Relaxed structures from a DFT study of interstitial O near the interface of amorphous HfO2 on amorphous In3GaZn2O8

They can include metastable forms and reference structures, such as a clean host or a free molecule. Learned potentials proposed many of the starting structures, and made any amorphous part.

A periodic cell (Ga10Hf40In30O161Zn20), relaxed in r2SCAN:
261
Lattice="11 0 0 0 11 0 0 0 26.6804" pbc="T T T"
O 4.367 5.713 0.33
In 1.734 9.246 0.279
O 5.061 -0.001 0.528
O 3.482 8.246 0.73
Ga 0.85 4.077 0.751
O 10.52 5.388 0.919
In 9.624 1.832 0.953
Zn 5.043 1.873 1.07
O 0.413 7.776 1.135
O 6.995 5.3 1.433
Zn 6.915 7.395 1.432
O 7.429 9.626 1.472
O 8.865 7.331 1.601
In 9.627 9.384 1.796
O 0.579 2.619 1.926
O 0.716 10.192 1.931
In 1.859 0.946 2.044
O 1.945 5.035 2.006
In 4.855 9.496 1.967
In 3.661 6.488 2.098
Zn 7.216 0.413 2.211
In 8.88 5.254 2.324
O 3.557 2.158 2.41
Ga 0.736 6.447 2.412
O 9.235 0.398 2.477
O 6.398 2.263 2.503
Zn 5.919 4.114 2.459
O 9.124 3.19 2.748
O 5.383 7.599 2.762
O 3.136 10.4 2.969
Zn 3.019 3.784 3.317
O 2.127 7.316 3.307
O 4.587 5.01 3.477
O 5.809 10.702 3.525
O 10.517 5.887 3.671
In 1.562 9.223 3.747
Zn 4.289 0.872 3.799
Zn 7.738 2.398 3.943
O 10.28 9.08 3.894
In 10.973 3.414 3.96
O 0.702 1.287 4.224
O 7.885 5.633 4.211
In 9.963 0.128 4.505
In 5.76 6.583 4.653
In 9.235 7.37 4.653
O 1.848 3.874 4.838
O 8.025 0.686 4.944
O 7.276 8.088 4.894
In 6.651 9.95 5.315
O 3.523 1.389 5.437
O 7.033 3.087 5.637
O 9.775 3.665 5.624
O 3.854 6.903 5.728
Ga 8.062 4.645 5.813
O 1.866 9.19 5.809
In 1.554 1.348 6.183
In 2.602 5.264 6.211
O 6.286 5.475 6.325
O 4.743 9.726 6.328
O 10.713 0.107 6.496
O 9.876 8.002 6.521
Ga 3.396 8.454 6.59
Zn 5.466 3.586 6.829
Ga 4.247 0.439 6.853
In 7.616 1.45 6.947
Zn 0.301 9.225 6.949
O 7.456 10.38 7.199
O 5.553 1.586 7.394
O 8.781 5.38 7.383
O 0.978 5.592 7.417
O 3.788 4.204 7.491
In 10.526 4.04 7.645
O 2.702 0.385 7.823
O 0.843 2.357 7.899
Ga 9.087 7.127 7.888
O 9.061 2.36 8.062
Zn 6.433 6.043 8.124
O 2.975 8.119 8.397
In 10.322 0.633 8.528
O 7.494 7.611 8.703
O 6.335 4.067 8.756
O 0.5 9.791 8.839
Zn 1.357 6.701 8.957
In 7.005 9.712 9.087
O 10.336 7.065 9.239
Zn 5.403 1.34 9.403
Zn 2.081 2.082 9.368
In 2.616 9.973 9.443
In 4.333 4.459 9.535
O 4.936 10.419 9.561
O 7.269 1.226 9.696
O 5.329 6.399 9.738
O 9.041 10.082 9.693
In 7.999 3.375 9.751
O 9.995 4.299 9.76
O 3.976 2.465 9.878
O 2.658 5.658 10.161
Ga 10.459 8.832 10.204
O 10.426 1.275 10.475
In 3.732 7.392 10.564
O 1.274 7.927 10.625
O 2.272 0.551 10.724
Ga 9.742 5.957 10.758
O 1.634 3.059 11.134
In 6.942 7.093 11.056
O 6.589 9.129 11.146
In 8.541 0.618 11.228
O 7.952 5.296 11.157
O 9.099 7.71 11.289
O 3.473 9.176 11.479
In 10.598 3.114 11.585
Ga 5.084 10.16 11.56
Zn 0.725 0.412 11.827
O 8.482 2.742 11.763
In 3.538 1.99 11.926
O 10.791 9.7 11.992
O 4.024 4.118 12.085
In 2.023 4.88 12.066
O 10.846 5.305 12.122
O 5.393 0.923 12.218
O 5.211 6.82 12.468
In 1.26 8.252 12.653
Zn 8.067 4.275 12.911
O 8.089 10.772 13.04
O 10.759 1.553 13.091
In 9.068 8.832 13.067
Ga 4.976 5.152 13.234
O 2.122 6.457 13.496
O 2.561 1.109 13.553
O 5.143 9.886 13.622
O 6.387 4.131 13.776
O 10.603 7.587 13.846
O 1.132 3.926 13.886
Zn 5.73 8.052 13.949
O 7.61 7.721 13.989
Hf 6.315 0.422 14.22
O 2.52 8.868 14.256
O 9.212 4.76 14.383
Hf 0.086 5.698 14.393
Zn 3.393 10.598 14.411
Zn 9.623 0.823 14.547
Hf 1.095 2.093 14.671
O 4.324 5.287 14.997
O 5.177 1.929 15.08
O 0.355 0.071 15.254
O 8.018 0.378 15.435
O 1.672 8.495 15.394
Zn 8.307 6.727 15.454
Hf 3.114 6.907 15.49
O 10.3 2.478 15.62
O 4.871 7.959 15.701
Hf 5.818 3.885 15.758
O 1.535 5.705 15.988
O 5.697 10.712 16.108
O 2.384 2.37 16.218
O 10.056 6.026 16.266
O 2.913 10.751 16.328
O 7.495 2.807 16.375
Hf 9.234 3.986 16.384
O 7.021 5.426 16.351
Hf 0.988 10.009 16.74
Hf 4.277 1.185 16.846
O 7.707 7.95 17.004
Hf 5.86 8.922 17.174
Hf 7.831 0.956 17.342
O 4.637 3.36 17.312
O 2.717 7.418 17.525
O 10.898 8.278 17.453
O 0.082 4.061 17.611
O 9.726 10.645 17.598
Hf 0.715 6.381 17.738
Hf 1.956 3.273 17.933
O 8.637 4.617 18.225
O 5.943 1.262 18.273
Hf 7.115 6.018 18.326
Hf 9.086 8.797 18.32
O 9.195 1.986 18.389
O 5.431 7.396 18.455
O 4.552 9.855 18.519
O 7.331 10.088 18.46
O 1.278 10.733 18.607
O 3.33 1.843 18.679
O 2.162 5.043 18.851
O 0.84 2.153 19.21
O 5.986 4.788 19.268
Hf 3.626 8.072 19.318
Hf 10.452 0.536 19.369
Hf 5.231 2.987 19.418
Hf 10.045 3.654 19.464
O 10.69 5.83 19.541
O 8.4 7.186 19.467
O 1.48 7.675 19.791
O 10.003 9.482 20.033
Hf 5.941 10.708 20.027
Hf 2.509 0.651 20.14
O 6.819 2.415 20.487
O 4.538 1.016 20.727
O 8.687 4.506 20.731
Hf 1.53 5.741 20.699
O 3.66 6.556 20.658
O 2.754 9.67 20.729
O 9.801 1.942 20.814
O 5.175 9.083 20.967
O 0.653 0.164 21.097
O 4.316 3.677 21.137
O 0.436 4 21.129
Hf 9.312 6.333 21.153
Hf 0.73 9.042 21.219
O 7.423 10.678 21.334
O 2.314 1.938 21.741
O 0.106 6.968 21.93
Hf 7.508 3.436 21.984
Hf 0.331 2.149 22.134
O 8.037 7.607 22.081
Hf 4.428 5.478 22.216
O 6.44 5.171 22.383
O 2.294 5.63 22.572
Hf 3.941 9.127 22.577
Hf 4.166 2.14 22.658
Hf 8.222 9.524 22.651
O 1.984 8.552 22.834
O 10.228 9.385 22.823
O 4.191 0.027 23.123
O 8.884 5.367 23.099
O 6.206 2.336 23.26
O 8.899 2.611 23.321
O 4.822 7.348 23.28
O 4.057 4.038 23.624
O 0.621 0.662 23.769
Hf 7.278 6.574 23.797
Hf 1.367 6.864 23.848
O 0.454 3.242 23.862
O 7.287 8.637 24.259
O 8.614 10.915 24.266
O 3.23 1.835 24.579
Hf 9.733 4.198 24.564
Hf 7.523 1.703 24.709
Hf 10.509 10.24 24.707
O 6.135 0.174 24.935
O 10.949 5.899 24.925
O 3.764 9.182 24.861
O 5.775 5.774 24.994
O 2.815 6.286 25.077
Hf 4.129 0.104 25.268
Hf 1.19 1.874 25.311
O 0.597 8.496 25.255
O 8.072 3.492 25.547
O 8.415 6.255 25.504
Hf 3.876 4.289 25.593
Hf 4.502 7.363 25.583
Hf 7.29 9.866 26.068
O 10.84 0.551 26.235
O 10.617 3.114 26.221
O 9.297 9.134 26.224
O 5.321 3.12 26.331
O 2.192 3.497 26.307
Zn 6.77 4.684 26.309
Hf 10.043 7.104 26.359
O 2.388 0.298 26.523
O 6.052 8.271 26.556
O 7.92 0.94 26.671

A periodic cell (Ga10Hf40In30O161Zn20, charge +1, net moment 1 μB), relaxed in r2SCAN:
261
Lattice="11 0 0 0 11 0 0 0 26.6804" pbc="T T T"
O 4.351 5.724 0.337
In 1.725 9.243 0.27
O 5.071 10.992 0.506
Ga 0.84 4.082 0.74
O 3.475 8.25 0.732
In 9.62 1.835 0.949
O 10.508 5.391 0.91
Zn 5.073 1.864 1.066
O 0.399 7.784 1.131
O 7.001 5.294 1.434
Zn 6.905 7.382 1.422
O 7.408 9.647 1.483
O 8.852 7.338 1.583
In 9.614 9.386 1.789
O 0.585 2.612 1.911
O 0.703 10.21 1.907
In 1.879 0.951 1.984
O 1.943 5.052 1.976
In 4.869 9.501 1.963
In 3.66 6.5 2.116
Zn 7.218 0.411 2.275
In 8.885 5.263 2.335
O 3.574 2.155 2.401
Ga 0.733 6.452 2.406
O 9.232 0.401 2.47
O 6.419 2.268 2.499
Zn 5.917 4.114 2.46
O 9.143 3.197 2.752
O 5.391 7.604 2.762
O 3.134 10.408 2.928
Zn 3.025 3.792 3.275
O 2.114 7.33 3.307
O 4.596 5.016 3.478
O 5.789 10.707 3.548
O 10.513 5.91 3.668
In 1.546 9.245 3.704
Zn 4.252 0.863 3.811
Zn 7.751 2.436 3.942
O 10.272 9.083 3.884
In 10.993 3.389 3.969
O 0.69 1.276 4.247
O 7.9 5.637 4.23
In 9.954 0.119 4.498
In 5.783 6.59 4.655
In 9.252 7.379 4.67
O 1.856 3.934 4.775
O 8.018 0.694 4.926
O 7.297 8.103 4.895
In 6.653 9.954 5.328
O 3.488 1.347 5.464
O 7.062 3.115 5.646
O 9.796 3.653 5.637
O 3.85 6.934 5.66
Ga 8.104 4.664 5.839
O 1.873 9.329 5.762
In 1.538 1.17 6.205
In 2.604 5.292 6.159
O 4.764 9.721 6.349
O 6.335 5.521 6.351
O 10.667 0.043 6.51
O 9.934 7.951 6.549
Ga 3.373 8.481 6.523
Zn 5.508 3.612 6.824
Ga 4.258 0.429 6.868
In 7.663 1.459 6.913
Zn 0.349 9.187 6.982
O 7.49 10.386 7.211
O 5.592 1.581 7.348
O 3.833 4.265 7.433
O 8.835 5.33 7.438
O 1.029 5.54 7.449
In 10.589 3.989 7.651
O 2.754 0.33 7.91
O 0.853 2.262 7.9
Ga 9.187 7.063 7.93
O 9.083 2.336 8.085
Zn 6.42 6.077 8.152
O 2.86 8.105 8.264
In 10.312 0.585 8.542
O 7.578 7.57 8.746
O 6.355 4.104 8.783
Zn 1.492 6.723 8.95
O 0.536 9.787 8.874
In 7.063 9.681 9.088
Zn 5.463 1.304 9.318
Zn 2.15 1.94 9.299
O 10.453 7.032 9.28
In 4.319 4.53 9.464
In 2.682 9.812 9.52
O 5.007 10.393 9.606
O 4.027 2.484 9.714
O 9.084 10.049 9.732
O 7.3 1.244 9.75
In 8.03 3.37 9.759
O 10.066 4.246 9.79
O 5.288 6.479 9.783
O 2.648 5.641 10.231
Ga 10.55 8.799 10.248
O 10.47 1.218 10.498
O 1.384 8.024 10.717
O 2.41 0.487 10.785
Ga 9.823 5.907 10.77
In 7.03 7.074 10.973
In 3.761 7.194 11.069
O 1.711 2.968 11.173
O 8.015 5.258 11.163
O 6.723 9.126 11.18
In 8.561 0.569 11.257
O 9.187 7.658 11.314
In 10.654 3.044 11.583
O 3.586 9.145 11.589
Ga 5.188 10.116 11.572
In 3.747 2.012 11.713
Zn 0.78 0.372 11.757
O 8.557 2.696 11.792
O 4.106 4.127 12.022
In 2.047 4.779 12.144
O 10.836 9.691 12.052
O 10.885 5.245 12.17
O 5.465 0.886 12.252
O 5.415 6.756 12.514
In 1.384 8.365 12.797
Zn 8.056 4.213 12.904
O 10.908 1.456 13.13
In 9.163 8.779 13.083
O 8.22 10.767 13.127
Ga 5.028 5.099 13.244
O 2.575 6.571 13.236
O 5.331 9.8 13.614
O 2.903 1.766 13.652
O 2.459 0.505 13.839
O 6.397 4.05 13.808
O 10.731 7.521 13.865
O 1.117 3.919 13.985
Zn 5.92 7.972 13.983
O 7.765 7.691 14.073
Hf 6.338 0.445 14.252
O 9.157 4.653 14.428
Hf 10.948 5.601 14.385
Zn 9.647 0.61 14.568
O 2.172 8.708 14.748
Hf 0.996 2.022 14.796
Zn 3.778 9.845 14.787
O 4.332 5.298 14.981
O 5.185 1.932 15.129
Hf 3.082 6.907 15.373
O 0.292 10.906 15.444
O 7.975 0.445 15.485
O 10.258 2.41 15.634
Zn 8.3 6.733 15.59
O 4.809 8.058 15.62
Hf 5.793 3.897 15.792
O 1.459 5.856 15.87
O 5.647 10.682 16.09
O 2.364 2.325 16.271
O 9.991 5.977 16.283
O 3.001 10.721 16.339
O 7.445 2.834 16.434
O 6.949 5.453 16.379
Hf 9.198 3.924 16.453
Hf 1.239 9.725 16.689
Hf 4.269 1.213 16.864
O 7.617 7.943 17.061
Hf 5.8 8.935 17.235
O 4.574 3.413 17.332
O 2.461 7.792 17.318
Hf 7.793 0.981 17.396
O 10.753 8.288 17.407
O 0.106 4.088 17.588
Hf 0.626 6.419 17.698
O 9.447 10.698 17.724
Hf 1.996 3.316 17.947
O 8.603 4.67 18.244
O 5.901 1.272 18.28
O 9.233 2.101 18.291
Hf 7.052 6.027 18.357
O 5.254 7.367 18.384
Hf 9.004 8.817 18.373
O 4.462 9.889 18.529
O 7.175 10.037 18.504
O 1.242 10.665 18.495
O 3.337 1.871 18.695
O 2.154 5.183 18.741
O 0.875 2.137 19.159
Hf 10.463 0.563 19.28
O 5.939 4.81 19.32
Hf 5.208 2.994 19.447
Hf 3.543 8.134 19.351
Hf 10.041 3.687 19.462
O 10.653 5.866 19.518
O 8.305 7.194 19.511
O 1.446 7.711 19.747
O 9.979 9.475 20.035
Hf 2.478 0.659 20.11
Hf 5.873 10.688 20.06
O 6.812 2.432 20.48
O 4.502 1.033 20.731
O 9.806 1.949 20.742
O 8.695 4.504 20.746
Hf 1.505 5.778 20.671
O 3.602 6.585 20.658
O 2.701 9.689 20.731
O 5.08 9.034 20.919
O 0.62 0.173 21.036
O 4.267 3.685 21.136
O 0.473 3.996 21.058
Hf 9.272 6.35 21.166
Hf 0.682 9.064 21.218
O 7.337 10.661 21.37
O 2.285 1.919 21.725
O 0.086 6.975 21.898
Hf 7.473 3.464 21.991
Hf 0.305 2.141 22.11
O 8.012 7.621 22.102
Hf 4.39 5.491 22.217
O 6.404 5.192 22.379
O 2.254 5.637 22.553
Hf 3.897 9.117 22.596
Hf 4.137 2.144 22.659
Hf 8.197 9.536 22.675
O 1.952 8.555 22.83
O 10.21 9.392 22.817
O 4.18 0.019 23.112
O 8.85 5.378 23.094
O 6.178 2.348 23.245
O 8.883 2.617 23.286
O 4.798 7.354 23.276
O 4.029 4.05 23.622
O 0.593 0.671 23.738
O 0.433 3.251 23.826
Hf 7.247 6.589 23.811
Hf 1.347 6.863 23.851
O 7.26 8.653 24.271
O 8.607 10.928 24.258
Hf 9.717 4.203 24.549
O 3.209 1.829 24.558
Hf 7.509 1.708 24.692
Hf 10.496 10.247 24.708
O 6.123 0.186 24.917
O 10.923 5.903 24.914
O 3.74 9.184 24.86
O 5.748 5.779 25.001
O 2.798 6.295 25.07
O 0.578 8.499 25.249
Hf 4.119 0.108 25.259
Hf 1.172 1.888 25.282
O 8.048 3.507 25.509
O 8.391 6.271 25.503
Hf 3.87 4.301 25.598
Hf 4.483 7.37 25.604
Hf 7.267 9.892 26.085
O 10.839 0.564 26.216
O 10.601 3.122 26.202
O 9.278 9.15 26.222
O 5.308 3.123 26.327
O 2.176 3.5 26.287
Zn 6.762 4.687 26.311
Hf 10.023 7.111 26.36
O 2.383 0.303 26.508
O 7.918 0.958 26.648
O 6.04 8.278 26.562

A periodic cell (Ga10Hf40In30O161Zn20, charge +1, net moment 1 μB), relaxed in r2SCAN:
261
Lattice="11 0 0 0 11 0 0 0 26.6804" pbc="T T T"
O 4.347 5.729 0.34
In 1.725 9.247 0.272
O 5.078 10.995 0.509
Ga 0.842 4.084 0.736
O 3.473 8.252 0.732
In 9.626 1.836 0.945
O 10.509 5.39 0.912
Zn 5.074 1.865 1.071
O 0.401 7.783 1.134
O 6.998 5.291 1.431
Zn 6.905 7.379 1.425
O 7.418 9.651 1.485
O 8.852 7.337 1.591
In 9.617 9.382 1.794
O 0.581 2.616 1.903
O 0.704 10.206 1.909
In 1.871 0.951 2.002
O 1.939 5.046 1.986
In 4.865 9.499 1.959
In 3.657 6.5 2.118
Zn 7.225 0.414 2.281
In 8.88 5.262 2.336
O 3.571 2.154 2.398
Ga 0.73 6.451 2.409
O 9.24 0.403 2.465
O 6.414 2.265 2.508
Zn 5.918 4.113 2.465
O 9.137 3.196 2.743
O 5.387 7.603 2.765
O 3.135 10.406 2.934
Zn 3.025 3.788 3.276
O 2.114 7.324 3.311
O 4.591 5.016 3.482
O 5.789 10.701 3.537
O 10.509 5.905 3.671
In 1.547 9.241 3.708
Zn 4.261 0.867 3.807
O 10.269 9.084 3.891
Zn 7.752 2.44 3.95
In 10.991 3.393 3.958
O 0.71 1.273 4.22
O 7.884 5.63 4.228
In 9.957 0.132 4.49
In 5.772 6.583 4.661
In 9.245 7.375 4.675
O 1.863 3.897 4.79
O 8.016 0.696 4.919
O 7.287 8.089 4.899
In 6.638 9.943 5.309
O 3.532 1.355 5.469
O 9.779 3.645 5.611
O 7.035 3.107 5.652
O 3.846 6.919 5.697
Ga 8.081 4.652 5.833
O 1.867 9.297 5.763
In 1.566 1.217 6.18
In 2.618 5.259 6.168
O 6.308 5.505 6.361
O 4.752 9.707 6.361
O 10.691 0.075 6.483
Ga 3.357 8.471 6.548
O 9.91 7.964 6.555
Ga 4.277 0.426 6.891
In 7.633 1.449 6.918
Zn 5.49 3.61 6.872
Zn 0.328 9.206 6.957
O 7.463 10.379 7.177
O 5.575 1.603 7.407
O 8.83 5.339 7.409
O 1.002 5.538 7.4
O 3.805 4.254 7.505
In 10.566 3.993 7.63
O 2.745 0.344 7.882
O 0.877 2.304 7.876
Ga 9.172 7.06 7.931
O 9.07 2.365 8.046
Zn 6.382 6.08 8.157
O 2.817 8.099 8.3
In 10.332 0.624 8.502
O 6.341 4.126 8.821
O 7.564 7.554 8.762
O 0.532 9.797 8.838
Zn 1.464 6.702 8.883
In 7.043 9.699 9.064
Zn 2.201 1.983 9.267
O 10.464 7.046 9.278
Zn 5.449 1.361 9.405
In 4.294 4.53 9.543
In 2.653 9.842 9.508
O 9.074 10.07 9.62
O 5.023 10.424 9.562
O 7.313 1.216 9.714
In 8.023 3.353 9.738
O 10.021 4.315 9.777
O 5.231 6.474 9.793
O 4.02 2.508 9.868
Ga 10.488 8.836 10.184
O 2.579 5.728 10.257
O 10.435 1.358 10.407
O 2.401 0.525 10.688
Ga 9.814 5.957 10.803
O 1.178 8.226 10.918
In 6.969 7.054 10.961
In 3.724 7.241 11.119
In 8.595 0.565 11.24
O 1.663 2.974 11.208
O 8.029 5.315 11.232
O 6.679 9.088 11.156
O 9.217 7.737 11.321
O 3.586 9.205 11.519
Ga 5.191 10.156 11.52
In 10.587 3.122 11.555
Zn 0.847 0.639 11.714
O 8.492 2.705 11.762
O 10.456 10.215 11.796
In 3.616 1.966 11.905
O 4.058 4.12 12.087
In 2.03 4.803 12.143
O 5.443 0.907 12.229
O 10.868 5.232 12.204
O 5.349 6.782 12.516
Zn 8.04 4.195 12.92
In 1.195 8.245 12.956
O 7.976 10.683 13.011
O 10.845 1.603 13.14
In 8.92 8.704 13.132
O 2.581 6.607 13.242
O 10.719 9.861 13.218
Ga 4.983 5.133 13.276
O 2.644 0.986 13.536
O 5.198 9.866 13.678
O 6.388 4.116 13.81
O 10.557 7.328 13.921
O 1.276 3.909 13.993
Zn 5.77 8.039 13.986
O 7.591 7.549 14.082
Hf 6.364 0.433 14.206
Zn 3.377 10.332 14.328
Zn 9.812 0.544 14.492
O 9.226 4.387 14.463
Hf 10.948 5.468 14.461
Hf 1.269 1.971 14.656
O 2.173 8.774 14.756
O 4.326 5.321 15.027
O 5.172 1.938 15.096
O 8.132 0.45 15.357
Hf 3.11 6.982 15.401
O 0.514 0.122 15.525
O 10.359 2.487 15.583
Zn 8.29 6.737 15.618
O 4.85 8.006 15.692
Hf 5.788 3.883 15.778
O 1.462 5.899 15.885
O 2.451 2.386 16.237
O 5.91 10.786 16.192
O 9.94 5.917 16.307
O 3.139 10.714 16.282
O 7.415 2.759 16.409
O 7.038 5.364 16.417
Hf 9.121 3.888 16.563
Hf 1.375 9.755 16.71
Hf 4.349 1.205 16.87
O 7.62 7.944 17.055
Hf 5.793 8.953 17.217
Hf 7.785 0.877 17.287
O 2.499 7.836 17.324
O 4.637 3.42 17.362
O 10.795 8.298 17.373
O 0.117 4.083 17.596
Hf 0.637 6.43 17.705
O 9.476 10.678 17.675
Hf 2.019 3.323 17.926
O 9.287 2.106 18.149
O 5.944 1.268 18.328
O 8.588 4.648 18.331
Hf 7.035 6.044 18.381
O 5.298 7.39 18.431
Hf 9.033 8.803 18.357
O 4.484 9.911 18.527
O 7.221 10.016 18.53
O 1.311 10.657 18.502
O 3.361 1.875 18.683
O 2.173 5.189 18.729
O 0.903 2.123 19.128
Hf 10.495 0.56 19.23
O 5.952 4.831 19.374
Hf 3.585 8.153 19.387
Hf 5.235 2.996 19.458
Hf 10.072 3.671 19.469
O 10.673 5.86 19.521
O 8.33 7.185 19.505
O 1.471 7.712 19.746
O 10.013 9.48 20.001
Hf 2.508 0.673 20.112
Hf 5.908 10.707 20.052
O 6.838 2.45 20.499
O 4.523 1.045 20.738
O 9.82 1.925 20.677
Hf 1.526 5.774 20.667
O 3.615 6.583 20.665
O 2.716 9.7 20.744
O 8.762 4.481 20.801
O 5.086 9.044 20.915
O 0.631 0.177 21.013
O 0.509 3.971 21.043
O 4.275 3.685 21.146
Hf 9.286 6.348 21.173
Hf 0.699 9.07 21.213
O 7.344 10.672 21.39
O 2.291 1.913 21.735
O 0.099 6.972 21.894
Hf 7.478 3.48 22.008
Hf 0.304 2.121 22.098
O 8.02 7.621 22.102
Hf 4.4 5.492 22.224
O 6.413 5.206 22.387
O 2.261 5.635 22.553
Hf 3.909 9.125 22.604
Hf 4.147 2.148 22.665
Hf 8.204 9.533 22.678
O 1.964 8.555 22.83
O 10.221 9.395 22.804
O 4.192 0.026 23.118
O 8.857 5.392 23.116
O 6.188 2.351 23.256
O 8.911 2.606 23.265
O 4.808 7.36 23.28
O 4.04 4.052 23.629
O 0.604 0.665 23.731
O 0.449 3.241 23.811
Hf 7.252 6.597 23.822
Hf 1.353 6.864 23.85
O 7.266 8.658 24.275
O 8.622 10.924 24.257
Hf 9.74 4.192 24.536
O 3.219 1.832 24.564
Hf 7.526 1.699 24.685
Hf 10.508 10.243 24.706
O 6.135 0.187 24.921
O 10.927 5.901 24.914
O 3.748 9.189 24.862
O 5.752 5.781 25.007
O 2.803 6.298 25.068
O 0.585 8.496 25.248
Hf 4.128 0.111 25.265
Hf 1.184 1.885 25.278
O 8.056 3.509 25.482
O 8.384 6.29 25.52
Hf 3.876 4.304 25.604
Hf 4.486 7.373 25.607
Hf 7.276 9.892 26.091
O 10.848 0.563 26.209
O 10.608 3.121 26.192
O 9.287 9.151 26.224
O 5.313 3.131 26.339
O 2.179 3.505 26.283
Zn 6.776 4.682 26.307
Hf 10.025 7.108 26.361
O 2.388 0.303 26.51
O 7.927 0.964 26.643
O 6.04 8.284 26.569
